Relaxed structures from a DFT study of interstitial H in amorphous In-Zn oxide (In:Zn = 1:5)

They can include metastable forms and reference structures, such as a clean host or a free molecule. Learned potentials proposed many of the starting structures, and made any amorphous part.

A periodic cell (HIn12O78Zn60, charge +1), relaxed in r2SCAN:
151
Lattice="12.3083 0 0 0 12.3083 0 0 0 12.3083" pbc="T T T"
O 5.742 6.997 0.049
O 1.529 9.688 0.043
O 0.482 0.306 0.146
O 2.925 4.976 0.123
Zn 7.683 6.433 0.263
Zn 8.207 11.261 0.333
O 9.536 5.589 0.44
Zn 9.379 1.962 0.604
O 0.465 6.817 0.784
Zn 5.996 2.192 0.91
O 3.301 8.074 1.022
O 3.086 1.491 1.138
Zn 11.235 11.821 1.066
O 5.04 3.843 1.301
Zn 3.086 10.013 1.304
O 4.795 10.947 1.365
O 7.828 2.819 1.504
Zn 3.11 3.423 1.469
In 0.299 8.8 1.526
O 10.462 8.143 1.639
In 2.327 6.255 1.666
Zn 5.07 7.665 1.729
Zn 1.421 0.613 1.807
In 11.144 5.984 1.797
Zn 8.615 4.484 1.96
O 10.271 0.925 2.052
O 8.282 10.784 2.213
O 6.029 0.937 2.416
O 7.358 5.925 2.376
O 11.777 10.485 2.372
O 1.869 4.396 2.53
Zn 6.383 10.669 2.485
O 2.437 11.341 2.634
In 4.163 0.252 2.734
O 10.343 4.164 2.739
Zn 5.563 4.926 2.833
O 6.199 8.693 2.914
Zn 9.887 9.623 2.872
O 4.195 6.33 2.962
Zn 11.182 2.332 3.079
Zn 7.755 7.584 3.173
O 1.497 8.327 3.245
Zn 9.072 12.275 3.224
O 0.438 1.093 3.435
Zn 7.058 2.289 3.358
O 12.034 5.941 3.748
Zn 12.009 11.565 3.981
Zn 2.119 10.057 4.086
O 5.909 3.596 4.249
Zn 1.351 4.658 4.3
Zn 3.205 7.248 4.316
O 8.189 1.151 4.439
O 8.956 8.423 4.379
O 10.179 11.088 4.377
O 5.682 11.181 4.431
Zn 10.695 4.759 4.577
Zn 5.528 9.203 4.646
Zn 0.448 7.448 4.669
O 3.623 0.975 4.787
O 3.567 9.052 4.911
O 10.918 2.82 5.024
In 1.577 1.163 5.246
O 1.171 11.314 5.301
O 2.007 6.198 5.401
Zn 7.121 12.187 5.422
Zn 4.729 2.481 5.51
O 1.488 3.251 5.584
Zn 9.294 2.104 5.704
Zn 8.575 7.181 5.791
O 11.879 8.729 5.788
Zn 6.407 4.459 5.936
Zn 4.513 11.874 5.895
O 10.118 5.873 6.016
In 9.9 9.81 5.964
O 5.852 1.107 6.499
O 8.003 3.413 6.462
O 5.776 8.601 6.466
Zn 12.132 2.939 6.556
O 7.308 6.024 6.598
O 8.063 10.906 6.56
O 4.559 4.027 6.731
Zn 2.916 5.171 6.844
Zn 3.802 8.784 6.839
Zn 0.669 10.098 6.804
Zn 11.162 7.302 6.94
O 0.853 1.327 7.34
O 9.428 8.219 7.347
O 9.261 1.312 7.495
In 9.11 4.795 7.509
Zn 6.532 10.082 7.473
O 11.208 10.859 7.453
Zn 6.05 7.088 7.601
Zn 7.314 1.95 7.695
O 3.695 6.902 7.677
O 4.645 11.013 7.659
O 2.221 9.41 7.803
Zn 9.317 11.789 7.839
O 10.965 3.718 7.897
O 0.092 6.862 8.254
Zn 5.099 0.512 8.414
O 1.846 4.347 8.379
Zn 1.879 7.556 8.356
Zn 0.007 0.032 8.473
Zn 1.972 2.389 8.543
Zn 12.291 4.955 8.501
Zn 4.692 3.593 8.687
O 3.791 1.798 8.991
Zn 10.132 2.239 8.979
O 6.533 3.181 9.049
O 6.903 0.364 9.088
O 7.153 9.225 9.1
Zn 3.341 10.351 9.21
O 9.087 5.765 9.364
O 6.3 6.644 9.443
In 8.855 7.898 9.381
Zn 11.245 9.996 9.405
O 9.441 10.887 9.518
Zn 4.263 6.705 9.561
O 0.635 10.892 9.582
Zn 7.224 4.864 9.746
O 11.329 1.029 9.883
Zn 7.522 11.034 9.876
O 4.151 4.834 10.108
O 8.89 3.119 10.154
O 4.161 8.724 10.188
O 1.906 6.989 10.301
Zn 12.218 7.069 10.405
O 10.805 8.35 10.354
Zn 7.256 1.793 10.471
O 12.106 5.099 10.504
In 2.017 4.771 10.586
O 1.705 2.568 10.651
O 3.372 11.635 10.798
Zn 10.062 12.214 10.818
In 6.183 8.489 10.897
In 3.418 1.461 11.148
In 10.173 4.468 11.086
Zn 1.337 11.289 11.291
Zn 12.3 1.947 11.419
O 8.247 7.986 11.455
Zn 2.709 8.301 11.479
O 5.481 1.308 11.574
O 6.693 10.511 11.577
O 8.46 0.688 11.711
O 6.966 4.73 11.689
Zn 5.155 11.627 11.871
Zn 4.93 5.104 12.004
Zn 9.904 8.79 12.141
H 7.305 3.949 12.153
O 10.116 10.751 12.205
O 10.944 2.934 12.306

A periodic cell (HIn12O78Zn60, charge +1), relaxed in HSE06:
151
Lattice="12.3083 0 0 0 12.3083 0 0 0 12.3083" pbc="T T T"
O 10.946 2.907 0.008
O 5.739 7.009 0.038
O 0.477 0.291 0.148
O 2.916 4.967 0.104
O 1.532 9.681 0.054
Zn 7.683 6.436 0.255
Zn 8.204 11.258 0.33
O 9.56 5.593 0.434
Zn 9.368 1.955 0.624
O 0.472 6.817 0.82
Zn 5.98 2.197 0.918
O 3.292 8.067 1.031
O 3.08 1.486 1.14
Zn 11.228 11.81 1.068
O 5.03 3.851 1.293
Zn 3.089 10.011 1.307
O 4.795 10.954 1.373
O 7.819 2.835 1.508
Zn 3.105 3.419 1.453
In 0.315 8.797 1.538
In 2.334 6.236 1.641
O 10.481 8.148 1.626
Zn 5.066 7.656 1.725
Zn 1.418 0.602 1.804
In 11.147 5.998 1.805
Zn 8.623 4.497 1.952
O 10.267 0.916 2.061
O 8.27 10.783 2.211
O 6.001 0.955 2.429
O 7.364 5.937 2.363
O 11.781 10.478 2.37
O 1.878 4.401 2.521
Zn 6.374 10.661 2.507
O 2.449 11.342 2.641
In 4.149 0.262 2.72
O 10.348 4.181 2.73
Zn 5.563 4.923 2.827
O 4.187 6.322 2.947
O 6.176 8.69 2.93
Zn 9.894 9.619 2.871
Zn 11.179 2.333 3.076
Zn 7.737 7.6 3.165
Zn 9.074 12.262 3.231
O 1.494 8.348 3.257
O 0.438 1.089 3.436
Zn 7.054 2.287 3.361
O 12.032 5.945 3.743
Zn 12.008 11.563 3.976
Zn 2.127 10.065 4.097
O 5.915 3.606 4.253
Zn 1.371 4.655 4.291
Zn 3.192 7.252 4.286
O 8.189 1.147 4.438
O 8.959 8.418 4.365
O 10.182 11.073 4.379
O 5.692 11.176 4.449
Zn 10.707 4.76 4.571
Zn 0.454 7.444 4.666
Zn 5.515 9.209 4.667
O 3.617 0.977 4.782
O 3.563 9.042 4.919
O 10.903 2.824 5.016
In 1.578 1.158 5.235
O 1.169 11.321 5.301
O 2.018 6.191 5.386
Zn 7.125 12.19 5.43
Zn 4.73 2.487 5.503
O 1.475 3.23 5.561
Zn 9.28 2.112 5.706
Zn 8.619 7.18 5.785
O 11.879 8.723 5.793
Zn 6.406 4.465 5.946
Zn 4.519 11.887 5.893
O 10.142 5.876 6.018
In 9.905 9.809 5.963
O 5.854 1.115 6.498
Zn 12.125 2.916 6.542
O 8.008 3.43 6.478
O 5.761 8.603 6.487
O 7.325 6.035 6.566
O 8.068 10.899 6.558
O 4.563 4.026 6.737
Zn 3.781 8.738 6.838
Zn 0.665 10.103 6.802
Zn 2.918 5.178 6.85
Zn 11.165 7.316 6.957
O 0.859 1.32 7.332
O 9.432 8.231 7.349
O 11.195 10.864 7.439
O 9.255 1.32 7.496
In 9.13 4.807 7.492
Zn 6.527 10.088 7.475
Zn 6.139 7.119 7.613
Zn 7.317 1.959 7.701
O 3.645 6.899 7.691
O 4.652 11.031 7.663
O 2.218 9.419 7.811
Zn 9.31 11.794 7.827
O 10.969 3.725 7.878
O 0.086 6.853 8.265
Zn 5.109 0.521 8.412
O 1.842 4.337 8.382
Zn 1.864 7.573 8.389
Zn 12.292 0.043 8.473
Zn 1.978 2.382 8.539
Zn 12.292 4.947 8.512
Zn 4.701 3.589 8.695
O 3.793 1.796 8.996
Zn 10.126 2.262 8.97
O 6.907 0.354 9.09
O 6.538 3.171 9.065
O 7.163 9.209 9.096
Zn 3.371 10.348 9.199
O 9.081 5.776 9.325
O 6.305 6.635 9.441
In 8.86 7.888 9.382
Zn 11.221 10.004 9.403
Zn 4.282 6.698 9.535
O 9.437 10.911 9.514
O 0.601 10.902 9.584
Zn 7.263 4.844 9.763
O 11.315 1.048 9.878
Zn 7.525 11.023 9.883
O 4.147 4.838 10.105
O 8.903 3.154 10.158
O 4.171 8.718 10.192
O 1.889 6.985 10.319
O 10.794 8.347 10.341
Zn 12.203 7.055 10.392
Zn 7.244 1.781 10.473
O 12.103 5.085 10.512
In 2.024 4.769 10.572
O 1.719 2.564 10.66
O 3.367 11.637 10.798
Zn 10.047 12.232 10.814
In 6.189 8.482 10.887
In 3.416 1.448 11.138
In 10.197 4.442 11.12
Zn 1.328 11.269 11.286
Zn 0 1.931 11.418
O 8.246 7.984 11.445
Zn 2.716 8.291 11.484
O 5.462 1.306 11.584
O 6.686 10.5 11.573
O 8.451 0.695 11.716
O 6.972 4.731 11.702
Zn 5.153 11.623 11.878
Zn 4.93 5.107 11.995
Zn 9.907 8.792 12.131
H 7.301 3.963 12.186
O 10.106 10.756 12.198

A periodic cell (In12O78Zn60), relaxed in r2SCAN:
150
Lattice="12.3083 0 0 0 12.3083 0 0 0 12.3083" pbc="T T T"
O 5.55 7.026 0.01
Zn 9.791 8.291 0.024
O 0.419 0.239 0.129
O 2.826 4.939 0.068
Zn 7.463 6.2 0.211
Zn 8.542 10.953 0.25
Zn 6.145 12.294 0.274
O 9.564 5.544 0.374
Zn 6.3 2.866 0.597
Zn 9.388 1.886 0.816
O 0.385 6.918 0.96
Zn 3.271 10.149 1.024
Zn 11.229 11.635 0.99
O 3.063 1.418 1.079
O 3.132 8.072 1.088
O 4.914 3.957 1.349
O 4.936 10.961 1.34
Zn 3.064 3.341 1.421
In 0.711 8.876 1.597
O 7.92 2.82 1.671
In 2.289 6.144 1.672
Zn 1.416 0.507 1.762
Zn 4.971 7.631 1.757
Zn 8.65 4.525 1.94
In 11.089 5.978 1.895
O 9.853 7.824 1.944
O 10.379 0.765 2.091
O 6.015 0.97 2.072
O 8.344 10.664 2.183
O 7.303 5.869 2.326
O 11.777 10.3 2.368
O 1.797 4.294 2.504
Zn 6.457 10.482 2.472
O 2.493 11.256 2.545
In 4.206 0.244 2.652
O 10.372 4.119 2.745
Zn 5.537 4.953 2.879
Zn 7.998 7.595 2.9
O 6.247 8.552 2.881
Zn 9.926 9.537 2.943
O 4.101 6.309 2.99
Zn 11.253 2.256 3.07
Zn 9.068 12.175 3.195
Zn 6.952 2.174 3.269
O 0.484 0.985 3.424
O 1.522 8.325 3.455
O 12.032 5.884 3.836
Zn 12.009 11.471 3.973
Zn 2.249 10.086 4.107
O 5.81 3.485 4.186
Zn 1.356 4.616 4.303
Zn 3.151 7.285 4.348
O 10.183 11.006 4.349
O 8.132 1.064 4.353
O 5.786 11.116 4.379
O 8.771 8.484 4.502
Zn 10.653 4.703 4.621
Zn 5.68 9.101 4.647
O 3.643 0.872 4.713
Zn 0.394 7.402 4.782
O 3.692 9.069 4.914
O 10.949 2.75 4.984
In 1.595 1.053 5.251
O 1.183 11.231 5.299
O 2.003 6.15 5.426
Zn 7.164 12.119 5.444
Zn 4.649 2.424 5.486
O 1.538 3.152 5.536
Zn 9.28 2.043 5.563
Zn 6.361 4.355 5.84
Zn 8.395 7.181 5.804
Zn 4.575 11.774 5.81
O 11.788 8.666 5.883
O 9.974 5.869 5.982
In 9.829 9.761 5.985
O 7.998 3.36 6.293
O 5.827 1.065 6.453
Zn 12.185 2.857 6.505
O 5.822 8.58 6.494
O 7.181 5.931 6.567
O 8.056 10.893 6.646
O 4.511 3.999 6.675
Zn 3.818 8.868 6.847
Zn 2.891 5.146 6.858
Zn 0.544 10.08 6.866
Zn 10.999 7.254 7.014
O 11.12 11.023 7.213
O 0.857 1.238 7.353
O 9.226 1.285 7.37
O 9.273 8.14 7.429
In 8.955 4.761 7.457
Zn 5.836 6.932 7.491
Zn 7.315 1.924 7.596
Zn 6.58 9.994 7.561
O 4.657 10.963 7.613
O 10.935 3.779 7.701
O 3.71 6.925 7.679
O 2.186 9.421 7.805
Zn 9.381 11.769 7.864
O 0.063 6.816 8.209
Zn 5.06 0.485 8.341
O 1.813 4.272 8.35
Zn 1.831 7.584 8.358
Zn 12.265 4.907 8.455
Zn 12.177 12.216 8.469
Zn 1.957 2.28 8.594
Zn 4.691 3.621 8.636
Zn 10.26 2.264 8.673
O 6.614 3.385 8.825
O 3.848 1.841 8.969
O 6.839 0.514 9.101
Zn 3.346 10.365 9.184
O 7.195 9.39 9.274
O 8.999 5.556 9.395
O 6.362 6.802 9.366
In 8.644 7.739 9.432
Zn 4.298 6.81 9.6
O 0.274 10.723 9.622
O 9.431 11.344 9.728
O 11.431 1.195 9.781
Zn 7.024 5.011 9.833
O 4.134 4.921 10.025
Zn 7.488 11.229 9.96
O 9.005 2.681 10.159
O 4.137 8.745 10.217
Zn 7.093 2.094 10.325
O 1.795 6.987 10.292
Zn 12.086 7.008 10.288
Zn 10.896 10.136 10.291
In 1.981 4.742 10.512
O 12.033 5.009 10.453
O 10.582 8.152 10.454
O 3.101 11.71 10.548
Zn 9.724 0.755 10.681
O 1.781 2.53 10.672
In 6.137 8.672 11.037
In 3.519 1.354 11.136
In 10.086 4.313 11.069
Zn 1.253 11.326 11.126
Zn 0.054 1.926 11.415
O 8.064 7.825 11.528
Zn 2.663 8.248 11.469
O 5.582 1.594 11.554
O 6.816 4.513 11.68
O 6.789 10.624 11.701
Zn 4.84 5.12 11.964
O 8.375 0.563 12.056
O 10.319 10.264 12.233
O 10.898 2.796 12.29
O 1.641 9.784 12.264

A periodic cell (In12O78Zn60), relaxed in HSE06:
150
Lattice="12.3083 0 0 0 12.3083 0 0 0 12.3083" pbc="T T T"
Zn 9.781 8.293 0.015
O 0.415 0.232 0.132
O 2.816 4.946 0.056
Zn 7.45 6.199 0.204
Zn 8.529 10.969 0.263
Zn 6.118 12.288 0.268
O 9.586 5.538 0.364
Zn 6.283 2.861 0.608
Zn 9.372 1.877 0.823
O 0.389 6.921 0.99
Zn 3.276 10.143 1.046
Zn 11.229 11.626 0.992
O 3.056 1.424 1.08
O 3.135 8.07 1.095
O 4.904 3.965 1.342
Zn 3.057 3.35 1.41
O 4.936 10.973 1.354
In 0.72 8.872 1.603
O 7.911 2.825 1.675
In 2.296 6.144 1.656
Zn 1.414 0.507 1.76
Zn 4.98 7.621 1.756
Zn 8.652 4.528 1.916
In 11.087 5.987 1.899
O 9.851 7.817 1.936
O 10.375 0.764 2.092
O 5.996 0.98 2.079
O 8.337 10.67 2.191
O 7.305 5.875 2.312
O 11.782 10.287 2.361
O 1.804 4.314 2.496
Zn 6.451 10.487 2.496
In 4.193 0.262 2.637
O 2.504 11.266 2.552
O 10.371 4.139 2.736
Zn 5.538 4.947 2.875
Zn 7.993 7.6 2.898
O 6.242 8.554 2.89
Zn 9.923 9.532 2.939
O 4.099 6.306 2.978
Zn 11.246 2.255 3.073
Zn 9.082 12.168 3.208
Zn 6.956 2.167 3.273
O 0.482 0.98 3.426
O 1.525 8.339 3.454
O 12.028 5.887 3.831
Zn 12.015 11.463 3.966
Zn 2.26 10.089 4.11
O 5.823 3.491 4.194
Zn 1.367 4.617 4.296
Zn 3.149 7.286 4.332
O 8.136 1.059 4.359
O 10.194 10.992 4.351
O 5.799 11.109 4.401
O 8.784 8.477 4.502
Zn 10.654 4.71 4.614
O 3.64 0.875 4.705
Zn 5.673 9.105 4.657
Zn 0.403 7.4 4.77
O 3.69 9.062 4.922
O 10.93 2.757 4.976
In 1.598 1.048 5.239
O 1.189 11.236 5.292
O 2.014 6.147 5.418
Zn 4.655 2.426 5.479
O 1.523 3.133 5.509
Zn 7.173 12.118 5.456
Zn 9.269 2.048 5.576
Zn 8.418 7.184 5.816
Zn 4.584 11.786 5.809
Zn 6.366 4.349 5.859
O 11.788 8.658 5.878
O 9.986 5.874 5.988
In 9.835 9.758 5.981
O 8.007 3.37 6.323
O 5.829 1.067 6.456
Zn 12.177 2.839 6.488
O 5.82 8.58 6.503
O 7.189 5.934 6.556
O 8.068 10.88 6.645
O 4.512 3.996 6.679
Zn 0.546 10.076 6.85
Zn 2.901 5.157 6.862
Zn 3.815 8.861 6.852
Zn 11.003 7.269 7.026
O 11.119 11.013 7.211
O 0.862 1.234 7.338
O 9.224 1.282 7.376
In 8.971 4.778 7.447
O 9.279 8.148 7.439
Zn 5.852 6.933 7.488
Zn 7.319 1.928 7.615
Zn 6.589 9.985 7.564
O 4.656 10.969 7.616
O 10.943 3.783 7.688
O 3.708 6.927 7.686
O 2.184 9.423 7.81
Zn 9.384 11.764 7.858
O 0.066 6.811 8.213
Zn 5.069 0.485 8.341
O 1.815 4.271 8.352
Zn 1.831 7.592 8.378
Zn 12.269 4.903 8.461
Zn 12.167 12.218 8.47
Zn 1.957 2.28 8.586
Zn 4.683 3.612 8.643
Zn 10.253 2.282 8.666
O 6.599 3.373 8.84
O 3.841 1.831 8.97
O 6.839 0.507 9.111
Zn 3.359 10.37 9.185
O 7.204 9.383 9.279
O 8.998 5.562 9.375
O 6.36 6.794 9.361
In 8.645 7.734 9.433
Zn 4.31 6.809 9.596
O 0.262 10.735 9.635
O 9.43 11.358 9.727
O 11.427 1.209 9.764
Zn 7.037 5.002 9.83
O 4.124 4.922 10.025
Zn 7.497 11.223 9.977
O 9.005 2.703 10.151
O 4.145 8.746 10.226
Zn 7.084 2.086 10.332
O 1.791 6.984 10.301
Zn 12.076 6.998 10.277
Zn 10.884 10.139 10.294
O 10.575 8.151 10.446
In 1.985 4.743 10.505
O 12.029 5 10.454
O 3.098 11.717 10.552
Zn 9.717 0.773 10.666
O 1.788 2.534 10.677
In 6.144 8.669 11.027
In 3.509 1.352 11.126
In 10.096 4.301 11.078
Zn 1.257 11.311 11.135
Zn 0.054 1.912 11.405
O 8.059 7.815 11.515
Zn 2.668 8.246 11.474
O 5.558 1.591 11.56
O 6.813 4.511 11.678
O 6.78 10.613 11.706
O 8.365 0.57 12.042
Zn 4.841 5.121 11.957
O 10.298 10.267 12.236
O 10.882 2.771 12.274
O 5.545 7.039 12.306
O 1.647 9.776 12.281

A periodic cell (HIn12O78Zn60, charge +1), relaxed in r2SCAN:
151
Lattice="12.3083 0 0 0 12.3083 0 0 0 12.3083" pbc="T T T"
O 5.562 7.02 0.008
Zn 9.786 8.258 0.039
O 0.391 0.255 0.141
O 2.835 4.952 0.067
Zn 7.467 6.184 0.209
Zn 8.535 10.943 0.285
Zn 6.154 12.291 0.287
O 9.566 5.54 0.372
Zn 6.304 2.865 0.6
Zn 9.378 1.877 0.842
O 0.384 6.915 0.939
Zn 11.205 11.639 1.003
O 3.064 1.425 1.062
O 3.156 8.064 1.083
Zn 3.285 10.104 1.063
O 4.918 3.959 1.347
Zn 3.068 3.35 1.416
O 4.941 10.954 1.35
In 0.678 8.872 1.58
O 7.918 2.823 1.681
In 2.288 6.152 1.677
Zn 1.42 0.538 1.762
Zn 4.99 7.606 1.762
In 11.095 5.965 1.884
Zn 8.645 4.528 1.951
O 9.861 7.813 1.953
O 10.374 0.757 2.114
O 6.016 0.972 2.071
O 8.343 10.645 2.21
O 7.297 5.871 2.325
O 11.766 10.302 2.368
O 1.79 4.294 2.492
Zn 6.452 10.469 2.494
O 2.486 11.264 2.524
In 4.205 0.247 2.641
O 10.372 4.11 2.736
Zn 5.531 4.949 2.885
Zn 7.991 7.591 2.91
O 6.231 8.542 2.911
O 4.096 6.309 3.005
Zn 9.929 9.523 2.965
Zn 11.251 2.269 3.064
Zn 9.063 12.161 3.217
Zn 6.953 2.17 3.275
O 0.489 1.009 3.414
O 1.528 8.322 3.425
O 12.034 5.873 3.82
Zn 11.999 11.507 3.941
Zn 2.243 10.089 4.069
O 5.811 3.481 4.187
Zn 1.359 4.622 4.289
O 8.125 1.056 4.362
Zn 3.157 7.295 4.364
O 10.196 11.009 4.378
O 5.772 11.102 4.391
O 8.78 8.477 4.502
Zn 10.653 4.699 4.612
O 3.644 0.875 4.704
Zn 0.397 7.394 4.749
Zn 5.635 9.092 4.665
O 10.958 2.75 4.984
O 3.638 9.089 4.977
In 1.603 1.08 5.233
O 1.183 11.252 5.26
O 1.994 6.159 5.426
Zn 7.153 12.108 5.443
Zn 4.652 2.426 5.483
O 1.554 3.176 5.541
Zn 9.29 2.037 5.554
Zn 6.369 4.351 5.834
Zn 8.404 7.162 5.792
O 11.774 8.647 5.846
Zn 4.561 11.772 5.806
O 9.978 5.856 5.98
In 9.819 9.744 5.989
O 8.004 3.346 6.291
O 5.819 1.054 6.455
Zn 12.196 2.887 6.497
O 5.792 8.584 6.509
O 7.184 5.925 6.564
O 8.057 10.88 6.643
O 4.511 4.008 6.671
Zn 0.552 10.063 6.717
Zn 2.875 5.124 6.836
Zn 3.774 8.909 6.908
Zn 11.002 7.24 7.004
O 0.874 1.245 7.335
O 11.145 10.955 7.29
O 9.252 1.268 7.359
O 9.277 8.132 7.426
In 8.958 4.748 7.454
Zn 5.835 6.931 7.474
Zn 7.329 1.917 7.586
Zn 6.596 9.967 7.565
O 4.64 10.947 7.621
O 10.94 3.768 7.709
O 3.683 6.966 7.684
O 2.07 9.465 7.928
Zn 9.353 11.755 7.86
O 0.047 6.816 8.222
Zn 5.071 0.497 8.327
O 1.811 4.279 8.35
Zn 1.831 7.534 8.342
Zn 12.103 12.275 8.376
Zn 12.258 4.905 8.469
Zn 1.969 2.289 8.586
Zn 4.699 3.63 8.624
Zn 10.266 2.253 8.674
O 6.62 3.38 8.813
O 3.858 1.848 8.965
O 6.85 0.507 9.089
H 0.792 10.093 9.231
Zn 3.477 10.371 9.225
O 6.369 6.8 9.349
O 7.212 9.394 9.284
O 9.002 5.541 9.393
In 8.634 7.714 9.421
Zn 4.315 6.811 9.592
O 0.259 10.753 9.716
O 9.439 11.367 9.729
O 11.449 1.155 9.775
Zn 7.019 5.005 9.826
O 4.141 4.925 10.018
Zn 7.488 11.236 9.978
O 9.009 2.664 10.147
O 4.16 8.748 10.227
Zn 7.09 2.098 10.313
O 1.794 6.986 10.295
Zn 12.087 6.982 10.316
Zn 10.773 10.099 10.318
In 1.99 4.745 10.513
O 12.032 4.992 10.465
O 10.589 8.143 10.452
O 3.096 11.74 10.53
Zn 9.727 0.777 10.705
O 1.786 2.531 10.666
In 3.543 1.387 11.129
In 10.072 4.305 11.068
In 6.157 8.668 11.052
Zn 1.344 11.39 11.259
Zn 0.061 1.947 11.403
O 8.075 7.807 11.519
Zn 2.685 8.218 11.476
O 5.599 1.59 11.552
O 6.822 4.501 11.671
O 6.794 10.619 11.711
Zn 4.846 5.118 11.962
O 8.381 0.546 12.074
O 10.314 10.249 12.25
O 10.876 2.764 12.267
O 1.647 9.761 12.253

A periodic cell (HIn12O78Zn60, charge +1), relaxed in HSE06:
151
Lattice="12.3083 0 0 0 12.3083 0 0 0 12.3083" pbc="T T T"
Zn 9.777 8.259 0.03
O 0.391 0.245 0.14
O 2.825 4.956 0.054
Zn 7.453 6.185 0.204
Zn 8.524 10.955 0.294
Zn 6.133 12.288 0.282
O 9.589 5.535 0.361
Zn 6.287 2.862 0.612
Zn 9.36 1.866 0.847
O 0.39 6.92 0.974
Zn 11.207 11.63 1.005
O 3.056 1.429 1.063
O 3.154 8.064 1.093
Zn 3.292 10.103 1.078
O 4.908 3.969 1.342
Zn 3.062 3.356 1.407
O 4.943 10.966 1.363
In 0.696 8.869 1.591
O 7.91 2.828 1.683
In 2.298 6.147 1.661
Zn 1.418 0.534 1.759
Zn 4.995 7.6 1.763
Zn 8.65 4.53 1.925
In 11.094 5.976 1.889
O 9.857 7.806 1.945
O 10.37 0.756 2.112
O 5.997 0.982 2.076
O 8.339 10.652 2.216
O 7.3 5.876 2.311
O 11.773 10.288 2.359
O 1.799 4.312 2.485
Zn 6.447 10.474 2.516
O 2.498 11.271 2.53
In 4.193 0.264 2.625
O 10.373 4.13 2.725
Zn 5.532 4.943 2.882
Zn 7.984 7.597 2.907
O 6.226 8.546 2.918
O 4.092 6.308 2.995
Zn 9.927 9.518 2.959
Zn 11.243 2.267 3.067
Zn 9.079 12.153 3.229
Zn 6.957 2.163 3.278
O 0.486 1.001 3.415
O 1.53 8.34 3.433
O 12.03 5.877 3.817
Zn 12.006 11.494 3.934
Zn 2.257 10.095 4.077
O 5.824 3.487 4.196
Zn 1.371 4.624 4.284
Zn 3.154 7.297 4.349
O 8.13 1.05 4.367
O 10.207 10.993 4.379
O 5.785 11.097 4.412
O 8.792 8.47 4.502
Zn 10.654 4.706 4.604
O 3.64 0.877 4.696
Zn 0.405 7.391 4.742
Zn 5.631 9.098 4.676
O 10.937 2.756 4.974
O 3.64 9.082 4.984
In 1.606 1.075 5.219
O 1.188 11.255 5.257
O 2.005 6.155 5.419
Zn 4.656 2.429 5.476
O 1.538 3.154 5.513
Zn 7.161 12.108 5.454
Zn 9.277 2.04 5.567
Zn 8.429 7.164 5.805
O 11.773 8.641 5.846
Zn 4.57 11.784 5.805
Zn 6.373 4.345 5.855
O 9.991 5.86 5.987
In 9.824 9.74 5.984
O 8.011 3.355 6.322
O 5.82 1.055 6.458
Zn 12.186 2.868 6.478
O 5.792 8.586 6.518
O 7.194 5.928 6.554
O 8.069 10.87 6.643
O 4.51 4.006 6.675
Zn 0.548 10.062 6.708
Zn 2.888 5.144 6.844
Zn 3.774 8.906 6.912
Zn 11.005 7.254 7.018
O 0.879 1.241 7.318
O 11.144 10.953 7.284
O 9.249 1.265 7.366
In 8.975 4.763 7.446
O 9.281 8.14 7.436
Zn 5.856 6.935 7.472
Zn 7.332 1.92 7.607
Zn 6.607 9.96 7.569
O 4.635 10.951 7.624
O 10.949 3.771 7.696
O 3.678 6.972 7.693
O 2.063 9.47 7.936
Zn 9.356 11.75 7.857
O 0.051 6.809 8.226
Zn 5.077 0.496 8.326
O 1.815 4.278 8.352
Zn 1.829 7.546 8.366
Zn 12.101 12.279 8.371
Zn 12.264 4.898 8.473
Zn 1.97 2.29 8.577
Zn 4.689 3.62 8.632
Zn 10.26 2.269 8.667
O 6.603 3.369 8.828
O 3.85 1.836 8.966
O 6.848 0.497 9.099
H 0.792 10.103 9.22
Zn 3.481 10.377 9.231
O 6.37 6.793 9.345
O 7.221 9.387 9.29
O 9.002 5.546 9.375
In 8.633 7.708 9.423
Zn 4.327 6.811 9.587
O 0.258 10.751 9.712
O 9.441 11.377 9.729
O 11.446 1.165 9.757
Zn 7.032 4.995 9.823
O 4.132 4.928 10.018
Zn 7.498 11.231 9.995
O 9.006 2.685 10.137
O 4.165 8.751 10.236
Zn 7.078 2.089 10.319
O 1.788 6.984 10.307
Zn 12.076 6.971 10.303
Zn 10.767 10.102 10.321
O 10.582 8.144 10.444
In 1.994 4.747 10.506
O 12.028 4.982 10.465
O 3.09 11.745 10.539
Zn 9.72 0.796 10.691
O 1.792 2.536 10.669
In 6.163 8.667 11.044
In 3.532 1.384 11.12
In 10.081 4.294 11.075
Zn 1.341 11.37 11.261
Zn 0.061 1.931 11.391
O 8.07 7.798 11.508
Zn 2.69 8.216 11.482
O 5.575 1.588 11.558
O 6.818 4.502 11.67
O 6.786 10.608 11.716
Zn 4.846 5.12 11.955
O 8.37 0.549 12.06
O 10.857 2.734 12.244
O 10.297 10.252 12.249
O 5.554 7.036 12.306
O 1.651 9.755 12.27
